Relaxed structures: Pnma YAlO3(100) on Fd-3m C(100)

1 cell of YAlO3(100) on 6 of C(100), with [001] along [011]; the film is strained by +2.6% and −2.6% in the plane and +0.2% along its normal. The learned potential PET-MAD placed the film on the substrate, for up to three pairs of terminations. DFT then relaxed up to 6 Å on each side of the interface, with the rest of the substrate held and the rest of the film rigid, and the same atoms of each slab alone.

The interface (14 Al, 96 C, 12 H, 42 O and 14 Y atoms), relaxed in r2SCAN+rVV10:
178
Lattice="5.0329 0 0 0 7.5494 0 0 0 48" pbc="T T F"
H 2.271 1.26 7.364
H 4.787 1.26 7.364
H 2.271 3.776 7.364
H 4.787 3.776 7.364
H 2.271 6.293 7.364
H 4.787 6.293 7.364
H 1.155 1.255 8.129
H 3.671 1.255 8.129
H 1.155 3.772 8.129
H 3.671 3.772 8.129
H 1.155 6.288 8.129
H 3.671 6.288 8.129
C 0.148 1.259 8.381
C 2.665 1.259 8.381
C 0.148 3.775 8.381
C 2.665 3.775 8.381
C 0.148 6.292 8.381
C 2.665 6.292 8.381
C 2.511 0.001 9.216
C 5.028 0.001 9.216
C 2.511 2.517 9.216
C 5.028 2.517 9.216
C 2.511 5.034 9.216
C 5.028 5.034 9.216
C 1.256 0 10.115
C 3.773 0 10.115
C 1.256 2.517 10.115
C 3.773 2.517 10.115
C 1.256 5.033 10.115
C 3.773 5.033 10.115
C 1.259 1.258 10.998
C 3.775 1.258 10.998
C 1.259 3.775 10.998
C 3.775 3.775 10.998
C 1.259 6.291 10.998
C 3.775 6.291 10.998
C 0 1.258 11.886
C 2.516 1.258 11.886
C 0 3.774 11.886
C 2.516 3.774 11.886
C 0 6.291 11.886
C 2.516 6.291 11.886
C 0 0 12.772
C 2.517 0 12.772
C 0 2.517 12.772
C 2.517 2.517 12.772
C 0 5.033 12.772
C 2.517 5.033 12.772
C 1.258 0 13.662
C 3.775 0 13.662
C 1.258 2.517 13.662
C 3.775 2.517 13.662
C 1.258 5.033 13.662
C 3.775 5.033 13.662
C 1.258 1.258 14.552
C 3.775 1.258 14.552
C 1.258 3.775 14.552
C 3.775 3.775 14.552
C 1.258 6.291 14.552
C 3.775 6.291 14.552
C 0 1.258 15.441
C 2.517 1.258 15.441
C 0 3.775 15.441
C 2.517 3.775 15.441
C 0 6.291 15.441
C 2.517 6.291 15.441
C 0 0 16.331
C 2.517 0 16.331
C 0 2.517 16.331
C 2.517 2.517 16.331
C 0 5.033 16.331
C 2.517 5.033 16.331
C 1.258 0 17.221
C 3.775 0 17.221
C 1.258 2.517 17.221
C 3.775 2.517 17.221
C 1.258 5.033 17.221
C 3.775 5.033 17.221
C 1.249 1.268 18.115
C 3.786 1.269 18.111
C 1.248 3.765 18.115
C 3.784 3.765 18.112
C 1.244 6.291 18.104
C 3.781 6.291 18.102
C 2.515 6.291 18.934
C 2.524 1.279 18.953
C 2.522 3.755 18.954
C 5.024 6.292 19.049
C 5.028 1.265 19.063
C 5.027 3.767 19.064
C 2.514 0.026 19.761
C 2.513 5.008 19.762
C 2.52 2.516 19.858
C 0.001 0.002 19.978
C 5.018 2.516 20.022
C 0.003 5.032 19.978
C 1.359 0.007 20.749
C 3.697 0.019 20.798
C 1.325 2.517 20.835
C 1.359 5.028 20.75
C 3.698 5.014 20.798
C 3.677 2.518 20.892
C 3.212 6.291 21.344
C 1.8 6.293 21.483
C 1.67 1.212 21.614
C 1.669 3.822 21.614
C 3.332 1.214 21.728
C 3.331 3.82 21.729
O 1.025 0.998 22.866
O 1.025 4.036 22.866
O 4.513 6.292 23.629
Al 4.331 0.779 23.652
Al 4.331 4.255 23.652
Y 1.675 6.292 23.929
Y 1.907 2.517 24.22
O 4.135 2.517 24.199
O 2.93 0.334 24.884
O 2.93 4.7 24.883
O 0.441 0.75 25.333
O 0.441 4.284 25.332
Y 4.284 6.292 26.088
O 2.213 2.517 26.412
Al 1.884 0.618 26.491
Al 1.884 4.416 26.491
O 1.522 6.292 26.526
Y 4.494 2.517 26.626
O 3.384 0.293 27.524
O 3.385 4.74 27.523
O 0.854 0.946 28.007
O 0.854 4.087 28.007
Y 1.968 6.291 28.797
O 3.985 2.517 28.977
Al 4.398 0.63 29.089
Al 4.398 4.404 29.089
O 4.811 6.292 29.2
Y 1.795 2.517 29.38
O 2.909 0.291 30.184
O 2.908 4.742 30.181
O 0.392 0.967 30.653
O 0.392 4.066 30.652
Y 4.311 6.292 31.455
O 2.294 2.517 31.635
Al 1.882 0.63 31.747
Al 1.881 4.404 31.747
O 1.468 6.291 31.859
Y 4.484 2.517 32.039
O 3.37 0.291 32.843
O 3.372 4.742 32.84
O 0.855 0.968 33.31
O 0.855 4.066 33.311
Y 1.968 6.291 34.113
O 3.985 2.517 34.293
Al 4.398 0.63 34.405
Al 4.398 4.404 34.405
O 4.811 6.292 34.517
Y 1.795 2.517 34.697
O 2.909 0.291 35.501
O 2.908 4.742 35.498
O 0.401 0.969 35.971
O 0.401 4.064 35.971
Y 4.32 6.292 36.75
O 2.288 2.517 36.996
Al 1.877 0.609 37.085
Al 1.877 4.424 37.086
O 1.471 6.291 37.207
Y 4.533 2.517 37.39
O 3.402 0.313 38.077
O 3.404 4.718 38.075
O 0.856 0.941 38.697
O 0.857 4.091 38.696
Al 4.303 0.534 39.626
Al 4.304 4.5 39.625
Y 1.968 6.294 39.57
O 4.207 2.517 39.72
O 4.805 6.292 39.876
Y 2.012 2.518 40.042
O 2.807 0.518 40.653
O 2.808 4.517 40.651

The slab of Fd-3m C(100) alone (96 C and 12 H atoms), relaxed in r2SCAN+rVV10:
108
Lattice="5.0329 0 0 0 7.5494 0 0 0 28" pbc="T T F"
H 2.271 1.26 6.943
H 4.787 1.26 6.943
H 2.271 3.776 6.943
H 4.787 3.776 6.943
H 2.271 6.293 6.943
H 4.787 6.293 6.943
H 1.155 1.255 7.708
H 3.671 1.255 7.708
H 1.155 3.772 7.708
H 3.671 3.772 7.708
H 1.155 6.288 7.708
H 3.671 6.288 7.708
C 0.148 1.259 7.96
C 2.665 1.259 7.96
C 0.148 3.775 7.96
C 2.665 3.775 7.96
C 0.148 6.292 7.96
C 2.665 6.292 7.96
C 2.511 0.001 8.795
C 5.028 0.001 8.795
C 2.511 2.517 8.795
C 5.028 2.517 8.795
C 2.511 5.034 8.795
C 5.028 5.034 8.795
C 1.256 0 9.694
C 3.773 0 9.694
C 1.256 2.517 9.694
C 3.773 2.517 9.694
C 1.256 5.033 9.694
C 3.773 5.033 9.694
C 1.259 1.258 10.577
C 3.775 1.258 10.577
C 1.259 3.775 10.577
C 3.775 3.775 10.577
C 1.259 6.291 10.577
C 3.775 6.291 10.577
C 0 1.258 11.465
C 2.516 1.258 11.465
C 0 3.774 11.465
C 2.516 3.774 11.465
C 0 6.291 11.465
C 2.516 6.291 11.465
C 0 0 12.351
C 2.517 0 12.351
C 0 2.517 12.351
C 2.517 2.517 12.351
C 0 5.033 12.351
C 2.517 5.033 12.351
C 1.258 0 13.241
C 3.775 0 13.241
C 1.258 2.517 13.241
C 3.775 2.517 13.241
C 1.258 5.033 13.241
C 3.775 5.033 13.241
C 1.258 1.258 14.131
C 3.775 1.258 14.131
C 1.258 3.775 14.131
C 3.775 3.775 14.131
C 1.258 6.291 14.131
C 3.775 6.291 14.131
C 0 1.258 15.02
C 2.517 1.258 15.02
C 0 3.775 15.02
C 2.517 3.775 15.02
C 0 6.291 15.02
C 2.517 6.291 15.02
C 0 0 15.91
C 2.517 0 15.91
C 0 2.517 15.91
C 2.517 2.517 15.91
C 0 5.033 15.91
C 2.517 5.033 15.91
C 1.258 0 16.8
C 3.775 0 16.8
C 1.258 2.517 16.8
C 3.775 2.517 16.8
C 1.258 5.033 16.8
C 3.775 5.033 16.8
C 1.245 1.258 17.689
C 3.788 1.258 17.69
C 1.247 3.774 17.69
C 3.788 3.775 17.691
C 1.245 6.291 17.689
C 3.788 6.291 17.692
C 2.516 1.259 18.512
C 2.517 3.776 18.512
C 2.517 6.292 18.511
C 0.001 1.257 18.656
C 0.002 3.771 18.658
C 0.001 6.29 18.658
C 2.515 0 19.344
C 2.516 2.519 19.346
C 2.515 5.034 19.346
C 5.031 0 19.602
C 0.001 2.514 19.603
C 0 5.03 19.603
C 1.349 2.515 20.408
C 3.683 2.515 20.406
C 1.349 5.033 20.407
C 3.682 5.033 20.406
C 1.349 7.548 20.406
C 3.682 7.548 20.407
C 1.832 1.256 21.084
C 3.206 1.258 21.086
C 1.828 3.775 21.083
C 3.204 3.773 21.082
C 1.83 6.291 21.086
C 3.205 6.29 21.087

The strained slab of Pnma YAlO3(100) alone (14 Al, 42 O and 14 Y atoms), relaxed in r2SCAN+rVV10:
70
Lattice="5.0329 0 0 0 7.5494 0 0 0 32" pbc="T T F"
O 0.949 0.742 7.109
O 0.948 4.299 7.109
Y 1.747 6.295 7.716
O 3.994 2.52 7.873
O 4.579 6.295 8.029
Al 4.492 0.73 8.13
Al 4.492 4.311 8.13
Y 1.798 2.521 8.171
O 2.903 0.327 9.047
O 2.903 4.714 9.046
O 0.355 0.943 9.679
O 0.355 4.097 9.678
Y 4.262 6.295 10.356
O 2.283 2.52 10.539
Al 1.883 0.655 10.666
Al 1.883 4.386 10.666
O 1.475 6.295 10.732
Y 4.468 2.521 11.006
O 3.363 0.299 11.762
O 3.364 4.742 11.762
O 0.86 0.962 12.263
O 0.86 4.079 12.263
Y 1.957 6.295 13.046
O 3.974 2.521 13.226
Al 4.387 0.633 13.338
Al 4.387 4.408 13.338
O 4.8 6.295 13.45
Y 1.784 2.521 13.63
O 2.898 0.295 14.434
O 2.897 4.746 14.431
O 0.381 0.971 14.902
O 0.381 4.07 14.902
Y 4.3 6.295 15.704
O 2.283 2.521 15.885
Al 1.871 0.633 15.996
Al 1.871 4.408 15.996
O 1.458 6.295 16.108
Y 4.474 2.521 16.288
O 3.36 0.295 17.092
O 3.361 4.745 17.089
O 0.844 0.972 17.56
O 0.844 4.07 17.561
Y 1.957 6.295 18.363
O 3.974 2.521 18.543
Al 4.387 0.633 18.655
Al 4.387 4.408 18.655
O 4.8 6.295 18.766
Y 1.784 2.521 18.946
O 2.897 4.746 19.747
O 2.898 0.295 19.75
O 0.39 0.972 20.221
O 0.391 4.068 20.22
Y 4.309 6.295 21
O 2.278 2.52 21.245
Al 1.866 0.613 21.335
Al 1.866 4.428 21.335
O 1.46 6.295 21.457
Y 4.522 2.52 21.639
O 3.391 0.317 22.327
O 3.393 4.722 22.324
O 0.845 0.945 22.946
O 0.846 4.094 22.945
Y 1.957 6.298 23.82
Al 4.293 0.538 23.875
Al 4.293 4.504 23.874
O 4.196 2.52 23.969
O 4.794 6.295 24.126
Y 2.001 2.522 24.291
O 2.797 0.522 24.902
O 2.797 4.52 24.9
